Relaxed point defects in MgBe2S3 (Cc)

Each is one defect in a periodic cell, named by the atoms that it adds and removes. Nearby atoms may have rearranged, and its site needn't be the most stable one. Unless it was free, the lattice is the bulk crystal's, which may come from another functional.

Au in place of one Mg atom (AuBe16Mg7S24, charge +1, atomic moments summing to 1.4 μB), loosely relaxed in r2SCAN:
48
Lattice="-5.0787 5.4885 5.8917 -5.0787 -5.4885 5.8917 7.4506 5.4885 5.8854" pbc="T T T"
Mg -0.958 -0.966 2.934
S -2.047 1.123 3.474
S 1.023 2.543 3.699
Be -4.997 -0.862 5.812
Be 1.169 2.681 5.848
Be -1.933 4.542 5.828
Be 4.341 4.557 5.827
Mg -1.893 0.974 5.869
S -3.016 -1.092 6.433
S 0.082 4.386 6.438
S -3.068 2.939 6.622
S 3.188 2.947 6.643
S 0.396 0.879 6.686
Be -6.039 -2.668 8.803
Mg -2.921 -0.957 8.821
Be -6.023 0.916 8.787
Be 0.192 0.912 8.827
Be -2.939 2.811 8.781
Be 3.352 2.859 8.805
Mg 0.221 4.52 8.821
Be -2.946 6.402 8.828
Be 3.397 6.407 8.763
S -0.917 6.599 9.344
S -4.023 1.121 9.381
S 2.227 1.141 9.393
S -6.893 -0.877 9.583
S -0.623 -0.899 9.594
S -7.188 2.529 9.567
S -0.93 2.538 9.576
S -3.759 4.597 9.607
S 2.519 4.629 9.574
S 2.205 7.986 9.551
Be -7.053 2.702 11.708
Be -0.777 2.662 11.709
Be -3.859 4.554 11.744
Mg -0.774 6.443 11.746
Be 2.405 8.071 11.689
Mg -3.862 0.966 11.762
Au 2.211 0.916 11.874
S 1.296 9.717 12.307
S -1.844 4.356 12.354
S -7.884 0.889 12.548
S -1.557 0.869 12.523
S -5.03 2.94 12.515
S 1.294 3.051 12.486
S 1.517 6.354 12.527
Be -4.886 2.803 14.657
Mg -1.74 4.499 14.752

Au in place of one Mg atom (AuBe16Mg7S24, charge +3), loosely relaxed in r2SCAN:
48
Lattice="-5.0787 5.4885 5.8917 -5.0787 -5.4885 5.8917 7.4506 5.4885 5.8854" pbc="T T T"
Mg -0.882 -1.109 3.033
S -2.024 1.092 3.254
S 1.008 2.546 3.677
S -4.373 -4.552 5.102
Be -4.935 -0.9 5.746
Mg -1.884 0.995 5.752
Be 1.135 2.694 5.844
Be -1.845 4.509 5.772
Be 4.267 4.501 5.806
S -2.974 -1.088 6.353
S 0.111 4.398 6.399
S -3.054 2.954 6.541
S 3.142 2.887 6.607
S 0.355 0.901 6.709
Be 3.616 3.179 8.594
Be -5.98 0.888 8.69
Be -0.248 0.89 8.67
Be -2.918 2.832 8.723
Be 3.339 6.423 8.681
Be -6.018 -2.556 8.794
Mg -2.916 -0.978 8.761
Mg 0.23 4.538 8.759
Be -2.982 6.417 8.837
S -0.949 6.605 9.248
S -3.995 1.132 9.278
S -7.214 2.451 9.518
S 2.537 4.616 9.519
S 2.192 7.985 9.523
S -0.59 -0.895 9.58
S -6.85 -0.848 9.581
S -0.912 2.581 9.592
S -3.712 4.609 9.604
Be 2.433 8.065 11.632
Mg -3.898 0.978 11.656
Be -6.973 2.738 11.654
Mg -0.778 6.42 11.658
Be -0.868 2.774 11.753
Be -3.864 4.577 11.769
S -7.847 0.881 12.374
S 1.138 9.522 12.436
S -1.61 0.883 12.463
S -5.019 2.95 12.46
S -1.913 4.447 12.464
S 1.512 6.321 12.453
Au 1.443 0.875 12.571
S 1.178 3.203 12.551
Be -4.886 2.795 14.588
Mg -1.716 4.505 14.894

Au in place of one Mg atom (AuBe16Mg7S24, charge -1), loosely relaxed in r2SCAN:
48
Lattice="-5.0787 5.4885 5.8917 -5.0787 -5.4885 5.8917 7.4506 5.4885 5.8854" pbc="T T T"
Mg -0.928 -0.919 2.876
S -2.061 1.129 3.5
S 1.04 2.527 3.671
Be 1.183 2.662 5.822
Be 4.348 4.548 5.821
Be -5.044 -0.953 5.853
Mg -1.947 0.961 5.879
Be -1.904 4.589 5.861
Au -5.102 -4.637 6.04
S -3.03 -1.128 6.44
S 0.114 4.364 6.444
S 0.345 0.881 6.63
S 3.17 2.946 6.604
S -3.07 2.955 6.636
Be -6.06 -2.661 8.758
Mg -2.9 -0.977 8.819
Be -6.015 0.926 8.801
Be 0.283 0.937 8.782
Be -2.912 2.819 8.788
Be 3.341 2.808 8.78
Mg 0.238 4.516 8.831
Be -2.854 6.406 8.771
Be 3.393 6.402 8.78
S 2.253 1.153 9.343
S -3.997 1.112 9.389
S -0.847 6.605 9.407
S -6.878 -0.871 9.61
S -0.607 -0.876 9.573
S -0.908 2.536 9.583
S -7.156 2.559 9.569
S -3.73 4.607 9.598
S 2.527 4.609 9.589
S 2.236 8.016 9.563
Be -7.027 2.654 11.723
Be -3.84 4.572 11.742
Be 2.361 8.122 11.721
Mg -3.869 0.962 11.776
Be -0.732 2.676 11.754
Mg -0.749 6.447 11.796
S 1.212 9.713 12.325
S -1.85 4.371 12.364
S -1.578 0.872 12.533
S -4.994 2.953 12.522
S 1.235 2.991 12.53
S 1.543 6.341 12.543
S -7.769 0.885 12.564
Be -4.851 2.818 14.677
Mg -1.739 4.571 14.779

Au in place of one Mg atom (AuBe16Mg7S24, atomic moments summing to 0.7 μB), loosely relaxed in r2SCAN:
48
Lattice="-5.0787 5.4885 5.8917 -5.0787 -5.4885 5.8917 7.4506 5.4885 5.8854" pbc="T T T"
Mg -0.947 -0.971 2.896
S -2.045 1.119 3.46
S 1.032 2.534 3.682
Be -5.01 -0.89 5.823
Be 1.171 2.668 5.835
Be 4.344 4.543 5.818
Mg -1.925 0.969 5.851
Be -1.922 4.577 5.861
S -3.022 -1.108 6.43
S 0.097 4.372 6.437
S 0.351 0.878 6.649
S -3.071 2.943 6.624
S 3.172 2.935 6.646
Be -6.037 -2.665 8.772
Mg -2.926 -0.964 8.813
Be -6.028 0.917 8.796
Be 0.189 0.923 8.786
Be -2.942 2.818 8.783
Be 3.329 2.837 8.809
Mg 0.22 4.522 8.822
Be -2.873 6.403 8.799
Be 3.399 6.408 8.756
S -4.024 1.119 9.387
S 2.168 1.151 9.387
S -0.87 6.602 9.405
S -6.892 -0.879 9.594
S -0.633 -0.894 9.58
S -7.193 2.532 9.575
S -0.942 2.544 9.574
S -3.752 4.605 9.602
S 2.518 4.628 9.578
S 2.224 8 9.554
Be -7.045 2.659 11.739
Be -0.765 2.677 11.721
Be -3.859 4.562 11.742
Be 2.391 8.093 11.701
Au 2.248 0.916 11.846
Mg -3.871 0.963 11.771
Mg -0.758 6.445 11.784
S 1.258 9.719 12.287
S -1.857 4.37 12.37
S -1.568 0.869 12.517
S -5.014 2.944 12.522
S 1.261 3.039 12.474
S 1.534 6.351 12.538
S -7.833 0.88 12.58
Be -4.873 2.804 14.668
Mg -1.754 4.545 14.777

Au in place of one Mg atom (AuBe16Mg7S24, charge +2, atomic moments summing to 0.7 μB), loosely relaxed in r2SCAN:
48
Lattice="-5.0787 5.4885 5.8917 -5.0787 -5.4885 5.8917 7.4506 5.4885 5.8854" pbc="T T T"
Mg -1.042 -0.949 2.929
S -2.126 1.097 3.492
S 0.977 2.458 3.658
Be 1.109 2.679 5.771
Be -1.89 4.467 5.835
Be 4.341 4.7 5.814
Mg -1.953 0.925 5.869
S -3.051 -1.186 6.398
S 0.093 4.355 6.438
S 3.154 3.036 6.483
S -3.083 2.913 6.637
S 0.378 0.891 6.716
S -2.714 6.243 6.714
Be 2.973 3.242 8.465
Be -6.067 -2.775 8.714
Be -0.25 0.903 8.657
Mg -2.96 -1.055 8.801
Be -5.903 0.704 8.756
Be -2.974 2.81 8.772
Mg 0.099 4.596 8.806
Be 3.332 6.526 8.762
Be -2.956 6.333 8.853
S -3.972 1.073 9.382
S -0.945 6.651 9.411
S 3.469 1.586 9.532
S -6.809 -1.001 9.581
S -0.641 -0.849 9.582
S -0.941 2.571 9.583
S -3.84 4.544 9.638
S 2.402 4.776 9.563
S 2.193 8.113 9.59
S -7.081 2.26 9.707
Au 2.44 0.888 11.686
Be 2.377 4.541 11.719
Be 2.379 8.144 11.733
Mg -3.89 0.947 11.766
Be -0.795 2.707 11.752
Be -3.885 4.541 11.776
Mg -0.758 6.46 11.794
Be -6.992 2.598 11.911
S 1.263 9.842 12.333
S 1.208 2.948 12.439
S -1.887 4.41 12.367
S -1.613 0.94 12.536
S 1.534 6.347 12.54
S -5.016 2.927 12.57
Be -4.878 2.826 14.691
Mg -1.631 4.534 14.743
